Relaxed structures from a DFT study of CF2 adsorbed on α-cristobalite SiO2(101) with 2.4 OSiMe3 and 2.4 OH per nm²

They can include metastable forms and reference structures, such as a clean host or a free molecule. Learned potentials proposed many of the starting structures, and made any amorphous part.

A slab (C13F2H48O64Si36), relaxed in r2SCAN+rVV10 with the first 40 atoms held:
163
Lattice="12.8567 0 0 -2.0524 12.6918 0 0 0 29" pbc="T T F"
H 7.08 2.814 5
H 3.353 5.987 5
H -0.375 9.16 5
H 8.755 12.333 5
H 1.73 0.184 5.474
H 10.859 3.357 5.474
H 7.132 6.53 5.474
H 3.405 9.703 5.474
O 5.86 1.102 6.332
O 2.133 4.275 6.332
O 11.262 7.448 6.332
O 7.535 10.621 6.332
Si 6.589 2.542 6.355
Si 2.862 5.715 6.355
Si -0.866 8.888 6.355
Si 8.264 12.061 6.355
Si 2.254 0.294 6.843
O 9.267 0.518 6.773
Si 11.383 3.467 6.843
O 5.539 3.691 6.773
Si 7.656 6.64 6.843
O 1.812 6.864 6.773
Si 3.929 9.813 6.843
O 10.941 10.037 6.773
O 0 2.816 6.898
O 9.129 5.989 6.898
O 5.402 9.162 6.898
O 1.675 12.335 6.898
Si 5.232 0.017 7.345
O 2.383 1.84 7.29
Si 1.505 3.19 7.345
O 11.512 5.013 7.29
Si 10.634 6.363 7.345
O 7.785 8.186 7.29
Si 6.907 9.536 7.345
O 4.058 11.358 7.29
O 7.806 2.577 7.414
O 4.078 5.75 7.414
O 0.351 8.923 7.414
O 9.48 12.096 7.414
Si 9.104 1.722 7.835
Si 5.377 4.892 7.846
Si 1.649 8.068 7.838
Si 10.778 11.235 7.849
O 10.411 2.672 7.866
O 6.681 5.846 7.866
O 2.956 9.016 7.865
O -0.776 12.192 7.866
O 5.27 0.624 8.841
O 1.517 3.804 8.85
O 10.672 7.008 8.827
O 6.94 10.159 8.843
O 8.894 1.123 9.313
O 5.188 4.297 9.334
O 1.434 7.466 9.316
O 10.592 10.617 9.329
O 9.634 5.064 10.215
O 5.866 8.241 10.246
Si 4.841 0.206 10.343
O 0.508 1.905 10.335
Si 10.256 6.554 10.317
Si 6.509 9.721 10.337
O 2.128 11.425 10.296
Si 1.139 3.392 10.368
O 11.116 0.589 10.658
O 7.392 3.773 10.718
O 3.645 6.908 10.658
Si 9.615 1.166 10.752
Si 5.883 4.338 10.793
Si 2.157 7.524 10.756
O -0.098 10.071 10.79
Si -1.605 10.646 10.805
O 3.756 1.264 10.889
O 9.134 7.55 10.914
O 5.408 10.737 10.944
O 0.038 4.398 11
O 6.136 0.263 11.305
Si 12.576 0.871 11.294
O 9.7 2.675 11.334
O 2.438 3.47 11.321
Si 8.889 4.068 11.253
O 11.545 6.619 11.282
Si 5.11 7.229 11.257
O 2.258 9.034 11.321
O 7.776 9.753 11.335
Si 1.396 10.411 11.328
O 5.949 5.853 11.369
O -1.539 12.163 11.368
O 8.75 0.243 11.74
O 5.023 3.42 11.795
O 1.29 6.623 11.767
O 10.357 9.732 11.79
Si 5.328 12.081 11.847
Si 3.659 2.55 11.859
Si -0.072 5.763 11.866
Si 9.004 8.851 11.873
O 12.492 1.413 12.827
O 8.921 4.683 12.754
O 5.045 7.835 12.762
O 1.41 11.016 12.821
H 8.441 5.5 12.915
H 4.641 8.701 12.882
H 12.153 2.3 12.977
H 0.586 11.309 13.251
O 3.407 2.078 13.37
O -0.303 5.451 13.428
O 8.747 8.372 13.38
O 5.149 11.712 13.401
H 0.019 8.559 13.494
H 7.679 2.152 13.611
H 11.177 8.273 13.889
H 5.995 1.763 13.964
H 3.907 5.041 14.187
F 10.528 11.4 14.196
H 9.906 0.348 14.266
H 6.848 6.061 14.317
C -0.662 8.187 14.266
H 6.377 9.879 14.307
C 7.012 1.713 14.357
H 0.967 3.697 14.422
C -1.083 11.67 14.398
H 2.251 6.879 14.541
H 5.278 4.064 14.71
Si 5.464 12.653 14.746
Si -0.173 6.456 14.755
Si 3.219 2.746 14.876
C 4.235 4.308 14.928
Si 8.066 8.135 14.872
H 8.422 5.636 15.03
H 0.869 2.068 15.088
C 7.594 6.345 15.066
H 5.646 8.517 15.148
H -0.558 8.851 15.13
C 6.529 9.155 15.107
C 7.292 12.651 15.12
H 7.067 2.346 15.247
C 1.401 3.018 15.158
C 1.586 6.566 15.35
H 7.684 11.662 15.358
F -1.027 12.161 15.603
H 10.549 5.657 15.717
H 1.965 5.631 15.757
H 3.412 11.836 15.823
H 4.201 4.79 15.908
H 3.442 0.532 15.952
H 9.549 0.613 15.973
C 11.587 5.696 16.05
H 7.108 6.227 16.039
H 6.595 9.704 16.048
C 3.825 1.535 16.149
H 1.649 7.324 16.136
H 10.222 8.063 16.141
H 9.563 9.701 16.065
C 4.459 11.911 16.123
H 4.912 1.479 16.181
H 1.218 3.431 16.153
H 11.908 4.67 16.245
C 9.303 8.645 16.169
H 4.806 10.907 16.364
H 11.623 6.244 16.994
H 4.507 12.514 17.033
H 3.476 1.833 17.142
H 8.854 8.515 17.159

A slab (C13F2H48O64Si36), relaxed in r2SCAN+rVV10 with the first 40 atoms held:
163
Lattice="12.8567 0 0 -2.0524 12.6918 0 0 0 29" pbc="T T F"
H 7.08 2.814 5
H 3.353 5.987 5
H -0.375 9.16 5
H 8.755 12.333 5
H 1.73 0.184 5.474
H 10.859 3.357 5.474
H 7.132 6.53 5.474
H 3.405 9.703 5.474
O 5.86 1.102 6.332
O 2.133 4.275 6.332
O 11.262 7.448 6.332
O 7.535 10.621 6.332
Si 6.589 2.542 6.355
Si 2.862 5.715 6.355
Si -0.866 8.888 6.355
Si 8.264 12.061 6.355
Si 2.254 0.294 6.843
O 9.267 0.518 6.773
Si 11.383 3.467 6.843
O 5.539 3.691 6.773
Si 7.656 6.64 6.843
O 1.812 6.864 6.773
Si 3.929 9.813 6.843
O 10.941 10.037 6.773
O 0 2.816 6.898
O 9.129 5.989 6.898
O 5.402 9.162 6.898
O 1.675 12.335 6.898
Si 5.232 0.017 7.345
O 2.383 1.84 7.29
Si 1.505 3.19 7.345
O 11.512 5.013 7.29
Si 10.634 6.363 7.345
O 7.785 8.186 7.29
Si 6.907 9.536 7.345
O 4.058 11.358 7.29
O 7.806 2.577 7.414
O 4.078 5.75 7.414
O 0.351 8.923 7.414
O 9.48 12.096 7.414
Si 9.104 1.723 7.835
Si 5.377 4.892 7.846
Si 1.649 8.068 7.838
Si 10.779 11.235 7.849
O 10.411 2.672 7.866
O 6.681 5.846 7.865
O 2.956 9.016 7.865
O -0.776 12.193 7.866
O 5.27 0.625 8.84
O 1.518 3.805 8.849
O 10.672 7.008 8.826
O 6.938 10.159 8.843
O 8.893 1.124 9.312
O 5.189 4.298 9.335
O 1.434 7.466 9.316
O 10.593 10.619 9.33
O 9.628 5.07 10.217
O 5.859 8.247 10.248
Si 4.838 0.21 10.342
O 0.502 1.911 10.335
Si 10.252 6.559 10.317
Si 6.505 9.725 10.338
O 2.124 11.43 10.294
Si 1.136 3.397 10.367
O 11.113 0.589 10.659
O 7.39 3.774 10.724
O 3.641 6.908 10.664
Si 9.613 1.17 10.752
Si 5.881 4.34 10.795
Si 2.154 7.527 10.757
O -0.1 10.073 10.795
Si -1.606 10.651 10.807
O 3.753 1.27 10.885
O 9.131 7.558 10.91
O 5.406 10.744 10.945
O 0.036 4.407 10.996
O 6.131 0.268 11.306
Si 12.573 0.875 11.295
O 9.701 2.679 11.332
O 2.433 3.474 11.323
Si 8.888 4.072 11.256
O 11.539 6.624 11.285
Si 5.107 7.231 11.26
O 2.259 9.039 11.317
O 7.771 9.757 11.337
Si 1.395 10.414 11.328
O 5.949 5.857 11.368
O -1.539 12.168 11.367
O 8.746 0.25 11.741
O 5.018 3.425 11.796
O 1.284 6.632 11.77
O 10.353 9.74 11.791
Si 5.324 12.088 11.848
Si 3.655 2.554 11.858
Si -0.077 5.768 11.866
Si 9.001 8.857 11.872
O 12.489 1.416 12.827
O 8.923 4.684 12.757
O 5.045 7.837 12.766
O 1.414 11.018 12.821
H 8.445 5.502 12.92
H 4.64 8.702 12.886
H 12.148 2.303 12.978
H 0.59 11.307 13.254
O 3.403 2.078 13.368
O -0.307 5.451 13.427
O 8.747 8.374 13.378
O 5.146 11.723 13.403
H 0.017 8.56 13.504
H 7.669 2.166 13.6
H 11.172 8.274 13.888
H 5.986 1.773 13.955
H 3.879 5.049 14.167
F 10.535 11.415 14.203
H 9.901 0.377 14.264
C 7.003 1.727 14.348
H 6.835 6.079 14.308
C -0.669 8.186 14.27
H 6.387 9.897 14.295
H 0.948 3.681 14.418
C -1.071 11.656 14.405
H 2.241 6.879 14.559
H 5.258 4.085 14.691
Si 5.46 12.671 14.744
Si -0.184 6.453 14.757
Si 3.211 2.753 14.872
C 4.215 4.323 14.912
Si 8.063 8.145 14.869
H 8.402 5.644 15.031
H 0.869 2.051 15.085
C 7.578 6.358 15.062
H 5.645 8.547 15.146
H -0.57 8.846 15.138
C 6.534 9.178 15.1
C 7.289 12.678 15.117
H 7.057 2.365 15.235
C 1.39 3.008 15.154
C 1.571 6.56 15.362
H 7.685 11.69 15.355
F -0.998 12.111 15.624
H 10.533 5.65 15.704
H 1.947 5.623 15.766
H 3.413 11.852 15.828
H 4.182 4.811 15.889
H 3.445 0.551 15.972
H 9.542 0.641 15.969
C 11.569 5.689 16.044
H 7.085 6.242 16.032
H 6.605 9.734 16.036
H 1.203 3.419 16.149
H 10.214 8.056 16.145
H 9.572 9.7 16.061
C 4.459 11.933 16.126
H 4.916 1.502 16.177
C 3.829 1.557 16.153
H 11.89 4.664 16.239
H 1.629 7.313 16.154
C 9.301 8.647 16.169
H 4.811 10.931 16.372
H 11.598 6.236 16.989
H 4.507 12.54 17.032
H 3.487 1.867 17.144
H 8.848 8.525 17.157

A slab (C13F2H48O64Si36), relaxed in r2SCAN+rVV10 with the first 40 atoms held:
163
Lattice="12.8567 0 0 -2.0524 12.6918 0 0 0 29" pbc="T T F"
H 7.08 2.814 5
H 3.353 5.987 5
H -0.375 9.16 5
H 8.755 12.333 5
H 1.73 0.184 5.474
H 10.859 3.357 5.474
H 7.132 6.53 5.474
H 3.405 9.703 5.474
O 5.86 1.102 6.332
O 2.133 4.275 6.332
O 11.262 7.448 6.332
O 7.535 10.621 6.332
Si 6.589 2.542 6.355
Si 2.862 5.715 6.355
Si -0.866 8.888 6.355
Si 8.264 12.061 6.355
Si 2.254 0.294 6.843
O 9.267 0.518 6.773
Si 11.383 3.467 6.843
O 5.539 3.691 6.773
Si 7.656 6.64 6.843
O 1.812 6.864 6.773
Si 3.929 9.813 6.843
O 10.941 10.037 6.773
O 0 2.816 6.898
O 9.129 5.989 6.898
O 5.402 9.162 6.898
O 1.675 12.335 6.898
Si 5.232 0.017 7.345
O 2.383 1.84 7.29
Si 1.505 3.19 7.345
O 11.512 5.013 7.29
Si 10.634 6.363 7.345
O 7.785 8.186 7.29
Si 6.907 9.536 7.345
O 4.058 11.358 7.29
O 7.806 2.577 7.414
O 4.078 5.75 7.414
O 0.351 8.923 7.414
O 9.48 12.096 7.414
Si 9.104 1.724 7.831
Si 5.376 4.891 7.848
Si 1.648 8.067 7.842
O 10.412 2.671 7.866
O 6.681 5.845 7.866
O 2.956 9.015 7.866
Si 10.778 11.235 7.853
O -0.773 12.188 7.866
O 5.281 0.64 8.832
O 1.551 3.806 8.843
O 10.685 6.994 8.832
O 6.912 10.143 8.854
O 8.874 1.13 9.306
O 5.181 4.294 9.336
O 1.423 7.483 9.326
O 10.58 10.643 9.344
O 9.554 5.086 10.198
O 2.101 11.428 10.241
Si 4.825 0.207 10.315
O 0.479 1.891 10.259
Si 1.113 3.375 10.336
Si 10.224 6.555 10.315
O 5.821 8.252 10.29
Si 6.479 9.727 10.358
O 11.088 0.584 10.64
Si 9.597 1.183 10.743
O 3.596 6.921 10.713
O 7.349 3.757 10.776
Si 5.842 4.333 10.811
Si 2.103 7.524 10.789
O -0.126 10.105 10.795
Si -1.635 10.68 10.83
O 3.717 1.248 10.855
O 0.001 4.399 10.904
O 9.124 7.594 10.871
O 5.39 10.755 10.975
O 6.089 0.261 11.312
Si 12.545 0.899 11.269
O 9.693 2.696 11.313
O 2.371 3.432 11.347
Si 8.858 4.079 11.26
O 11.481 6.573 11.323
Si 5.07 7.231 11.298
Si 1.376 10.43 11.293
O 5.907 5.85 11.379
O 2.197 9.04 11.361
O 7.75 9.764 11.351
O -1.562 12.196 11.399
O 8.716 0.28 11.73
Si 3.61 2.52 11.848
O 4.956 3.415 11.796
O 1.221 6.614 11.776
O 10.329 9.765 11.814
Si -0.115 5.708 11.851
Si 8.987 8.863 11.87
Si 5.303 12.111 11.861
O 12.452 1.531 12.758
O 8.929 4.697 12.759
O 5.025 7.811 12.812
O 1.42 11.071 12.79
H 12.103 2.422 12.859
H 8.414 5.488 12.945
H 1.097 11.971 12.917
H 4.502 8.598 12.992
O 3.371 1.958 13.335
O -0.313 5.243 13.376
O 8.735 8.327 13.359
O 5.135 11.823 13.433
H 7.594 2.287 13.483
H -0.145 8.247 13.653
H 10.987 7.948 13.908
H 5.98 1.836 14.025
H 6.593 6.18 14.033
H 6.253 9.766 14.111
H 3.592 4.913 14.228
H 9.927 1.053 14.285
C 7.033 1.845 14.31
C -0.884 7.858 14.359
H 7.94 11.992 14.36
H 0.806 3.366 14.505
F 3.443 9.764 14.501
C 2.226 9.287 14.621
Si 7.663 0.13 14.69
H 5.056 4.071 14.734
C 9.53 0.181 14.809
Si -0.438 6.109 14.801
Si 7.973 8.104 14.815
Si 3.122 2.56 14.871
C 7.242 6.391 14.886
H 0.837 1.676 15.006
C 3.995 4.203 14.956
H 7.989 5.6 14.98
H 1.977 6.541 15.043
C 6.658 9.39 15.048
H 7.151 2.511 15.169
C 1.294 2.654 15.173
H -0.853 8.506 15.238
H 10.193 5.149 15.284
H 5.827 8.985 15.63
F 1.691 10.005 15.573
H 7.068 10.238 15.598
C 1.192 6.156 15.697
H 9.861 0.239 15.85
C 11.155 5.175 15.798
H 6.607 6.329 15.775
H 3.528 0.329 15.858
H 11.491 4.141 15.916
H 3.91 4.662 15.944
C 3.844 1.351 16.084
H 4.932 1.373 16.096
H 1.504 5.188 16.085
H 9.694 9.293 16.131
H 3.778 11.971 16.126
H 1.088 2.952 16.204
H 9.96 7.548 16.231
C 9.197 8.322 16.199
C 4.845 12.155 16.251
H 1.105 6.846 16.543
H 5.31 11.221 16.564
H 11.009 5.591 16.797
H 7.018 0.186 17.063
H 3.495 1.584 17.094
H 8.652 8.297 17.148

A slab (C13F2H48O64Si36), relaxed in r2SCAN+rVV10 with the first 40 atoms held:
163
Lattice="12.8567 0 0 -2.0524 12.6918 0 0 0 29" pbc="T T F"
H 7.08 2.814 5
H 3.353 5.987 5
H -0.375 9.16 5
H 8.755 12.333 5
H 1.73 0.184 5.474
H 10.859 3.357 5.474
H 7.132 6.53 5.474
H 3.405 9.703 5.474
O 5.86 1.102 6.332
O 2.133 4.275 6.332
O 11.262 7.448 6.332
O 7.535 10.621 6.332
Si 6.589 2.542 6.355
Si 2.862 5.715 6.355
Si -0.866 8.888 6.355
Si 8.264 12.061 6.355
Si 2.254 0.294 6.843
O 9.267 0.518 6.773
Si 11.383 3.467 6.843
O 5.539 3.691 6.773
Si 7.656 6.64 6.843
O 1.812 6.864 6.773
Si 3.929 9.813 6.843
O 10.941 10.037 6.773
O 0 2.816 6.898
O 9.129 5.989 6.898
O 5.402 9.162 6.898
O 1.675 12.335 6.898
Si 5.232 0.017 7.345
O 2.383 1.84 7.29
Si 1.505 3.19 7.345
O 11.512 5.013 7.29
Si 10.634 6.363 7.345
O 7.785 8.186 7.29
Si 6.907 9.536 7.345
O 4.058 11.358 7.29
O 7.806 2.577 7.414
O 4.078 5.75 7.414
O 0.351 8.923 7.414
O 9.48 12.096 7.414
Si 9.104 1.722 7.836
Si 5.377 4.891 7.847
Si 1.649 8.069 7.838
O 10.41 2.671 7.867
O 6.681 5.845 7.866
O 2.957 9.016 7.865
Si 10.778 11.234 7.852
O -0.775 12.192 7.866
O 5.279 0.642 8.833
O 10.67 7.001 8.828
O 6.944 10.149 8.846
O 1.512 3.799 8.852
O 8.884 1.121 9.312
O 5.183 4.294 9.334
O 1.431 7.482 9.321
O 10.59 10.628 9.338
O 9.607 5.072 10.227
O 2.108 11.417 10.221
Si 4.83 0.194 10.316
O 0.463 1.905 10.321
Si 10.241 6.559 10.319
O 5.876 8.228 10.259
Si 6.511 9.713 10.341
Si 1.111 3.385 10.364
O 11.085 0.567 10.673
O 7.373 3.765 10.74
O 3.635 6.928 10.666
Si 9.589 1.161 10.759
Si 5.862 4.324 10.802
Si 2.143 7.53 10.767
O -0.104 10.086 10.791
Si -1.614 10.658 10.82
O 3.725 1.226 10.88
O 9.127 7.571 10.899
O 5.399 10.73 10.925
O 0.021 4.402 10.993
O 6.099 0.233 11.309
Si 12.546 0.87 11.295
O 9.687 2.673 11.332
O 2.408 3.44 11.323
Si 8.874 4.067 11.266
O 11.528 6.619 11.286
Si 5.103 7.227 11.271
O 7.768 9.76 11.35
Si 1.398 10.424 11.291
O 5.915 5.835 11.388
O 2.231 9.039 11.351
O -1.541 12.178 11.376
O 8.708 0.253 11.747
Si 3.63 2.519 11.845
O 4.993 3.388 11.783
O 1.278 6.617 11.765
O 10.351 9.74 11.8
Si 5.304 12.062 11.843
Si -0.089 5.762 11.867
Si 9 8.858 11.881
O 12.466 1.434 12.82
O 8.913 4.669 12.77
O 5.04 7.834 12.774
O 1.455 11.058 12.783
H 8.47 5.506 12.937
H 4.67 8.713 12.897
H 1.07 11.929 12.926
H 12.073 2.3 12.967
O 3.373 2.005 13.347
O -0.315 5.444 13.427
O 8.738 8.335 13.372
O 5.115 11.666 13.388
H 0.009 8.545 13.463
H 7.544 2.097 13.652
H 11.175 8.261 13.878
H 5.856 1.681 13.952
H 3.888 4.969 14.186
C -0.66 8.182 14.248
H 6.412 9.888 14.325
F -1.068 11.796 14.318
H 9.774 0.372 14.384
C 6.86 1.641 14.374
H 0.934 3.684 14.362
H 6.854 6.047 14.365
H 2.258 6.848 14.514
C 10.501 11.824 14.542
H 5.249 3.977 14.704
Si -0.171 6.458 14.75
Si 5.339 12.59 14.763
Si 3.161 2.685 14.855
C 4.208 4.226 14.92
Si 8.081 8.128 14.879
H 0.804 2.059 15.04
C 1.35 3.001 15.104
H 8.437 5.629 15.06
C 7.61 6.339 15.1
H 5.657 8.51 15.12
H -0.554 8.867 15.093
C 6.542 9.146 15.112
C 7.143 12.655 15.216
H 6.881 2.266 15.271
C 1.594 6.551 15.33
H 7.573 11.686 15.469
F 10.376 12.586 15.599
H 1.962 5.615 15.743
H 10.556 5.67 15.737
H 3.261 11.694 15.731
H 4.172 4.7 15.904
H 3.213 0.48 15.962
H 9.601 9.707 15.998
H 9.339 0.628 16.073
C 3.691 1.448 16.135
H 1.169 3.424 16.096
C 11.599 5.704 16.058
H 7.139 6.232 16.083
H 1.672 7.315 16.109
H 10.242 8.067 16.141
H 6.591 9.673 16.066
C 4.294 11.781 16.072
H 4.768 1.294 16.156
C 9.33 8.659 16.154
H 11.916 4.678 16.254
H 4.657 10.775 16.283
H 11.646 6.256 17
H 4.296 12.345 17.007
H 3.382 1.791 17.126
H 8.886 8.575 17.15

A slab (C13F2H48O64Si36), relaxed in r2SCAN+rVV10 with the first 40 atoms held:
163
Lattice="12.8567 0 0 -2.0524 12.6918 0 0 0 29" pbc="T T F"
H 7.08 2.814 5
H 3.353 5.987 5
H -0.375 9.16 5
H 8.755 12.333 5
H 1.73 0.184 5.474
H 10.859 3.357 5.474
H 7.132 6.53 5.474
H 3.405 9.703 5.474
O 5.86 1.102 6.332
O 2.133 4.275 6.332
O 11.262 7.448 6.332
O 7.535 10.621 6.332
Si 6.589 2.542 6.355
Si 2.862 5.715 6.355
Si -0.866 8.888 6.355
Si 8.264 12.061 6.355
Si 2.254 0.294 6.843
O 9.267 0.518 6.773
Si 11.383 3.467 6.843
O 5.539 3.691 6.773
Si 7.656 6.64 6.843
O 1.812 6.864 6.773
Si 3.929 9.813 6.843
O 10.941 10.037 6.773
O 0 2.816 6.898
O 9.129 5.989 6.898
O 5.402 9.162 6.898
O 1.675 12.335 6.898
Si 5.232 0.017 7.345
O 2.383 1.84 7.29
Si 1.505 3.19 7.345
O 11.512 5.013 7.29
Si 10.634 6.363 7.345
O 7.785 8.186 7.29
Si 6.907 9.536 7.345
O 4.058 11.358 7.29
O 7.806 2.577 7.414
O 4.078 5.75 7.414
O 0.351 8.923 7.414
O 9.48 12.096 7.414
Si 9.104 1.722 7.836
Si 5.376 4.892 7.845
Si 1.649 8.068 7.839
O 10.411 2.671 7.866
O 6.682 5.844 7.866
O 2.957 9.015 7.865
Si 10.778 11.234 7.855
O -0.774 12.19 7.865
O 5.278 0.633 8.838
O 10.682 7.008 8.825
O 6.938 10.149 8.848
O 1.518 3.796 8.854
O 8.888 1.128 9.314
O 5.17 4.291 9.328
O 1.431 7.481 9.322
O 10.587 10.637 9.345
O 9.649 5.038 10.183
O 5.894 8.206 10.248
O 2.142 11.388 10.235
Si 4.855 0.169 10.324
O 0.529 1.863 10.315
Si 10.273 6.527 10.308
Si 6.523 9.691 10.342
Si 1.148 3.354 10.366
O 11.112 0.595 10.647
O 7.389 3.765 10.673
O 3.645 6.929 10.653
Si 9.608 1.158 10.755
Si 5.876 4.311 10.78
Si 2.147 7.513 10.767
O -0.101 10.094 10.776
Si -1.615 10.651 10.827
O 3.749 1.187 10.911
O 9.149 7.514 10.917
O 0.044 4.343 11.019
O 5.417 10.693 10.964
Si 8.879 4.063 11.225
O 6.139 0.215 11.298
Si 12.566 0.873 11.302
O 2.455 3.422 11.312
O 11.56 6.573 11.273
Si 5.114 7.211 11.26
O 7.794 9.723 11.333
Si 1.399 10.41 11.298
O 9.67 2.663 11.357
O 5.922 5.817 11.38
O 2.212 9.013 11.375
O -1.564 12.157 11.421
O 8.752 0.214 11.732
O 5.039 3.355 11.769
O 1.303 6.569 11.753
O 10.363 9.707 11.798
Si 3.669 2.499 11.853
Si -0.064 5.717 11.874
Si 9.016 8.817 11.876
Si 5.337 12.046 11.853
O 8.874 4.732 12.705
O 12.465 1.474 12.804
H 8.51 5.621 12.765
O 5.058 7.814 12.765
O 1.435 11.049 12.789
H 12.111 2.361 12.92
H 4.681 8.69 12.896
H 1.077 11.932 12.919
O 3.426 2.014 13.365
O -0.295 5.419 13.436
O 8.737 8.296 13.366
H 0.024 8.501 13.397
O 5.154 11.696 13.409
H 7.716 2.132 13.631
H 11.2 8.221 13.848
H 6.019 1.755 13.941
H 3.923 5.004 14.109
C -0.63 8.161 14.204
H 9.92 0.263 14.285
H 6.459 9.922 14.331
C 7.026 1.696 14.359
H 0.978 3.662 14.396
H 6.919 6.098 14.466
H 2.296 6.84 14.473
H 5.299 4.027 14.62
Si -0.132 6.453 14.746
Si 5.464 12.633 14.76
Si 3.235 2.727 14.862
C 4.263 4.284 14.858
H 8.587 5.719 14.878
Si 8.133 8.185 14.907
H -0.516 8.876 15.023
H 0.901 2.032 15.066
C 1.42 2.991 15.134
C 7.739 6.353 15.149
H 5.696 8.502 15.052
C 6.566 9.155 15.098
C 7.286 12.636 15.154
H 7.063 2.324 15.253
C 1.64 6.554 15.299
H 7.664 11.666 15.477
H 2.013 5.624 15.723
H 4.25 4.79 15.827
H 10.605 5.704 15.797
H 9.733 9.808 15.839
H 3.399 11.816 15.822
H 3.379 0.563 16.05
H 9.536 0.66 15.958
H 4.921 1.418 16.143
H 1.232 3.406 16.127
C 11.656 5.732 16.084
H 1.729 7.328 16.067
C 9.406 8.8 16.108
H 6.565 9.641 16.075
C 4.445 11.891 16.124
C 3.841 1.547 16.162
H 10.285 8.16 16.159
H 11.967 4.706 16.294
H 4.79 10.884 16.361
C 7.321 5.948 16.531
H 6.98 4.912 16.622
H 11.73 6.299 17.014
F 6.3 6.745 16.994
H 4.491 12.486 17.039
H 8.965 8.839 17.107
H 3.567 1.925 17.151
F 8.363 6.108 17.412

A slab (C13F2H48O64Si36), relaxed in r2SCAN+rVV10 with the first 40 atoms held:
163
Lattice="12.8567 0 0 -2.0524 12.6918 0 0 0 29" pbc="T T F"
H 7.08 2.814 5
H 3.353 5.987 5
H -0.375 9.16 5
H 8.755 12.333 5
H 1.73 0.184 5.474
H 10.859 3.357 5.474
H 7.132 6.53 5.474
H 3.405 9.703 5.474
O 5.86 1.102 6.332
O 2.133 4.275 6.332
O 11.262 7.448 6.332
O 7.535 10.621 6.332
Si 6.589 2.542 6.355
Si 2.862 5.715 6.355
Si -0.866 8.888 6.355
Si 8.264 12.061 6.355
Si 2.254 0.294 6.843
O 9.267 0.518 6.773
Si 11.383 3.467 6.843
O 5.539 3.691 6.773
Si 7.656 6.64 6.843
O 1.812 6.864 6.773
Si 3.929 9.813 6.843
O 10.941 10.037 6.773
O 0 2.816 6.898
O 9.129 5.989 6.898
O 5.402 9.162 6.898
O 1.675 12.335 6.898
Si 5.232 0.017 7.345
O 2.383 1.84 7.29
Si 1.505 3.19 7.345
O 11.512 5.013 7.29
Si 10.634 6.363 7.345
O 7.785 8.186 7.29
Si 6.907 9.536 7.345
O 4.058 11.358 7.29
O 7.806 2.577 7.414
O 4.078 5.75 7.414
O 0.351 8.923 7.414
O 9.48 12.096 7.414
Si 9.102 1.722 7.835
Si 5.378 4.892 7.85
Si 1.647 8.067 7.842
O 10.411 2.669 7.866
O 6.681 5.848 7.865
O 2.956 9.014 7.867
Si 10.778 11.236 7.853
O -0.773 12.19 7.866
O 5.272 0.644 8.832
O 1.569 3.804 8.841
O 10.682 6.975 8.842
O 6.908 10.166 8.838
O 8.864 1.126 9.309
O 5.203 4.304 9.344
O 1.409 7.494 9.33
O 10.588 10.648 9.346
Si 4.819 0.228 10.32
O 0.424 1.928 10.253
Si 1.094 3.395 10.328
O 9.534 5.121 10.282
Si 10.22 6.583 10.339
O 5.832 8.281 10.297
Si 6.474 9.763 10.34
O 2.106 11.444 10.264
O 11.066 0.571 10.65
Si 9.582 1.191 10.749
O 3.594 6.943 10.679
Si 5.831 4.364 10.833
O -0.004 4.458 10.845
Si 2.102 7.543 10.785
O -0.118 10.124 10.807
Si -1.62 10.713 10.828
O 3.706 1.267 10.857
O 7.337 3.785 10.858
O 9.141 7.664 10.857
O 5.377 10.793 10.935
O 6.086 0.3 11.314
Si 12.522 0.915 11.264
O 9.698 2.709 11.298
Si 8.853 4.091 11.332
Si 5.056 7.265 11.294
O 7.759 9.845 11.308
Si 1.382 10.448 11.319
O 2.328 3.428 11.37
O 5.88 5.882 11.398
O 11.48 6.613 11.351
O 2.2 9.053 11.371
O -1.544 12.236 11.375
O 8.7 0.306 11.76
O 4.92 3.449 11.795
Si -0.111 5.731 11.837
O 1.224 6.642 11.79
Si 8.983 8.936 11.839
O 10.333 9.828 11.832
Si 3.59 2.536 11.853
Si 5.29 12.127 11.851
O 12.42 1.529 12.762
O 8.965 4.65 12.845
O 4.946 7.887 12.79
O 1.42 11.07 12.818
H 12.011 2.393 12.873
H 4.496 8.733 12.878
H 1.108 11.972 12.945
H 8.272 5.205 13.222
O -0.286 5.196 13.343
O 8.66 8.419 13.322
O 3.381 1.981 13.352
O 5.093 11.757 13.403
H 7.545 2.153 13.547
H 5.833 1.847 13.838
H 10.892 7.715 13.934
H 3.492 5.032 14.037
H -0.284 8.233 14.014
C 6.826 1.776 14.281
H 0.767 3.339 14.432
H 9.737 0.314 14.511
H 4.998 4.253 14.516
F 7.096 5.981 14.457
C -1.058 7.659 14.533
H 6.25 10.06 14.474
Si 7.292 0.038 14.757
Si 3.127 2.697 14.84
C 3.945 4.371 14.781
Si -0.458 5.927 14.828
H 5.88 8.4 14.905
Si 8.317 8.773 14.892
H 9.246 11.038 14.87
H 0.913 1.683 15.006
H 6.874 2.451 15.14
C 1.297 2.697 15.135
H 1.894 6.64 15.078
C 6.542 9.237 15.126
H 10.33 4.621 15.218
C 9.059 0.103 15.342
H 10.497 9.889 15.31
H 9.473 6.657 15.476
H -1.237 8.153 15.49
C 9.447 10.137 15.454
H 3.129 11.812 15.648
H 3.897 4.879 15.747
C 1.166 6.129 15.713
C 11.241 4.827 15.784
C 7.436 6.224 15.783
H 7.334 11.879 15.83
C 8.591 7.171 15.857
H 11.727 3.868 15.973
C 4.148 11.913 16.022
H 9.166 0.92 16.062
H 1.606 5.197 16.056
H 3.488 0.652 16.194
H 4.956 1.638 16.176
C 3.87 1.675 16.201
H 1.063 3.019 16.152
H 6.383 9.551 16.162
H 4.525 10.908 16.221
F 7.744 4.996 16.312
H 6.521 6.566 16.273
H 9.291 10.389 16.506
H 0.998 6.763 16.589
H 10.959 5.25 16.75
H 8.775 7.394 16.913
H 4.115 12.456 16.968
H 3.574 2.124 17.154
